Relaxed structures: C2/c Ta6S(100) on Fm-3m Cu(100)

1 cell of Ta6S(100) on 12 of Cu(100), with [010] along [011]; the film is strained by +2.4% and −4.0% in the plane and +1.1% along its normal. The learned potential PET-MAD placed the film on the substrate, for up to three pairs of terminations. DFT then relaxed up to 6 Å on each side of the interface, with the rest of the substrate held and the rest of the film rigid, and the same atoms of each slab alone.

The interface (84 Cu, 8 S and 48 Ta atoms), relaxed in r2SCAN+rVV10:
140
Lattice="5.0479 0 0 0 15.1436 0 0 0 38.4" pbc="T T F"
Cu 0 -0.001 7.447
Cu 2.524 -0.001 7.447
Cu 0 2.523 7.447
Cu 2.524 2.523 7.447
Cu 0 5.047 7.447
Cu 2.524 5.047 7.447
Cu 0 7.571 7.447
Cu 2.524 7.571 7.447
Cu 0 10.095 7.447
Cu 2.524 10.095 7.447
Cu 0 12.618 7.447
Cu 2.524 12.618 7.447
Cu 1.261 1.261 9.165
Cu 3.785 1.261 9.165
Cu 1.261 3.785 9.165
Cu 3.785 3.785 9.165
Cu 1.261 6.308 9.165
Cu 3.785 6.308 9.165
Cu 1.261 8.832 9.165
Cu 3.785 8.832 9.165
Cu 1.261 11.356 9.165
Cu 3.785 11.356 9.165
Cu 1.261 13.88 9.165
Cu 3.785 13.88 9.165
Cu 0.001 0.001 10.942
Cu 2.525 0.001 10.942
Cu 0.001 2.525 10.942
Cu 2.525 2.525 10.942
Cu 0.001 5.049 10.942
Cu 2.525 5.049 10.942
Cu 0.001 7.573 10.942
Cu 2.525 7.573 10.942
Cu 0.001 10.097 10.942
Cu 2.525 10.097 10.942
Cu 0.001 12.62 10.942
Cu 2.525 12.62 10.942
Cu 1.262 1.262 12.696
Cu 3.786 1.262 12.696
Cu 1.262 3.786 12.696
Cu 3.786 3.786 12.696
Cu 1.262 6.31 12.696
Cu 3.786 6.31 12.696
Cu 1.262 8.834 12.696
Cu 3.786 8.834 12.696
Cu 1.262 11.358 12.696
Cu 3.786 11.358 12.696
Cu 1.262 13.882 12.696
Cu 3.786 13.882 12.696
Cu 2.494 0.007 14.453
Cu 0.075 2.517 14.474
Cu 2.593 2.52 14.484
Cu 2.61 5.047 14.498
Cu 0.074 5.059 14.495
Cu 2.554 7.579 14.453
Cu 5.031 7.559 14.458
Cu 2.456 10.092 14.485
Cu 4.974 10.089 14.474
Cu 2.439 12.618 14.498
Cu 4.974 12.631 14.495
Cu 0.017 15.131 14.458
Cu 3.91 1.224 16.183
Cu 1.39 3.74 16.228
Cu 1.405 6.364 16.188
Cu 1.139 8.796 16.184
Cu 3.659 11.312 16.229
Cu 3.644 13.936 16.188
Cu 1.357 1.199 16.318
Cu 3.964 3.805 16.264
Cu 3.929 6.371 16.346
Cu 3.69 8.771 16.319
Cu 1.085 11.377 16.265
Cu 1.12 13.942 16.344
Cu 2.707 2.509 17.83
Cu 2.341 10.082 17.831
Cu 0.363 5.077 17.895
Cu 4.688 12.651 17.896
Cu 2.732 5.133 18.008
Cu 2.318 12.707 18.007
Cu 0.029 2.192 18.177
Cu 5.02 9.764 18.175
Cu 3.173 0.055 18.256
Cu 1.892 7.625 18.251
Cu 4.525 7.049 19.019
Cu 0.536 14.618 19.019
Ta 4.241 4.279 19.888
Ta 0.813 11.85 19.887
Ta 1.714 2.984 20.03
Ta 3.34 10.556 20.03
S 1.989 0.574 20.481
Ta 1.706 5.895 20.458
S 3.065 8.145 20.481
Ta 3.348 13.466 20.458
Ta 4.287 1.522 21.07
Ta 0.768 9.093 21.07
Ta 4.334 6.476 21.836
Ta 0.722 14.048 21.835
Ta 0.501 3.945 22.414
Ta 3.02 4.002 22.391
Ta 4.554 11.517 22.414
Ta 2.035 11.573 22.391
Ta 1.807 1.491 22.806
Ta 3.247 9.063 22.805
Ta 1.763 6.473 23.469
Ta 3.291 14.045 23.467
S 4.507 7.397 24.118
S 0.546 14.968 24.116
Ta 4.218 1.914 24.164
Ta 0.836 9.486 24.165
Ta 4.259 5.03 24.718
Ta 0.796 12.602 24.718
Ta 1.824 3.588 25.049
Ta 3.234 11.162 25.048
Ta 1.82 0.885 25.965
Ta 3.229 8.461 25.963
Ta 0.775 7.01 26.263
Ta 4.278 14.583 26.264
Ta 4.254 2.547 26.855
S 0.545 4.655 26.878
Ta 0.799 10.121 26.856
S 4.506 12.231 26.876
Ta 3.245 5.572 27.449
Ta 1.813 13.143 27.447
Ta 1.831 3.01 28.245
Ta 3.225 10.584 28.244
Ta 0.548 0.502 28.547
Ta 4.509 8.074 28.546
Ta 3.072 0.46 28.58
Ta 1.985 8.033 28.58
Ta 0.672 5.519 29.16
Ta 4.389 13.091 29.16
Ta 4.302 2.832 29.865
Ta 0.764 10.405 29.865
Ta 3.246 6.129 30.359
Ta 1.813 13.699 30.359
S 2.056 3.919 30.723
S 3 11.49 30.723
Ta 1.801 1.441 30.879
Ta 3.258 9.014 30.88
Ta 4.382 0.11 31.039
Ta 0.68 7.685 31.039

The strained slab of C2/c Ta6S(100) alone (8 S and 48 Ta atoms), relaxed in r2SCAN+rVV10:
56
Lattice="5.0479 0 0 0 15.1436 0 0 0 25.6" pbc="T T F"
Ta 4.386 4.431 7.218
Ta 0.671 12.002 7.217
Ta 1.786 3.009 7.378
Ta 3.27 10.58 7.378
S 2.055 0.583 7.535
S 3.001 8.155 7.535
Ta 1.846 5.947 7.964
Ta 3.21 13.519 7.963
Ta 4.297 1.644 8.398
Ta 0.759 9.216 8.398
Ta 4.407 6.526 9.142
Ta 0.65 14.098 9.14
Ta 0.552 3.967 9.743
Ta 3.074 3.992 9.701
Ta 4.505 11.539 9.742
Ta 1.983 11.564 9.701
Ta 1.852 1.46 10.008
Ta 3.204 9.032 10.008
Ta 1.798 6.449 10.823
Ta 3.258 14.021 10.821
Ta 4.258 1.895 11.436
S 4.483 7.384 11.423
Ta 0.797 9.467 11.436
S 0.571 14.955 11.421
Ta 4.274 5.015 12.027
Ta 0.783 12.588 12.027
Ta 1.824 3.572 12.346
Ta 3.234 11.146 12.345
Ta 1.821 0.869 13.262
Ta 3.229 8.444 13.26
Ta 0.776 6.994 13.56
Ta 4.278 14.566 13.561
Ta 4.255 2.531 14.152
S 0.545 4.638 14.175
Ta 0.8 10.104 14.153
S 4.507 12.214 14.174
Ta 3.245 5.555 14.746
Ta 1.813 13.127 14.745
Ta 1.831 2.994 15.542
Ta 3.226 10.567 15.541
Ta 0.549 0.486 15.844
Ta 4.51 8.057 15.843
Ta 3.073 0.443 15.877
Ta 1.986 8.017 15.877
Ta 0.672 5.502 16.457
Ta 4.39 13.074 16.457
Ta 4.303 2.816 17.162
Ta 0.765 10.389 17.162
Ta 3.246 6.113 17.656
Ta 1.814 13.682 17.656
S 2.057 3.902 18.02
S 3.001 11.474 18.02
Ta 1.802 1.425 18.176
Ta 3.259 8.997 18.177
Ta 4.382 0.094 18.336
Ta 0.681 7.668 18.336
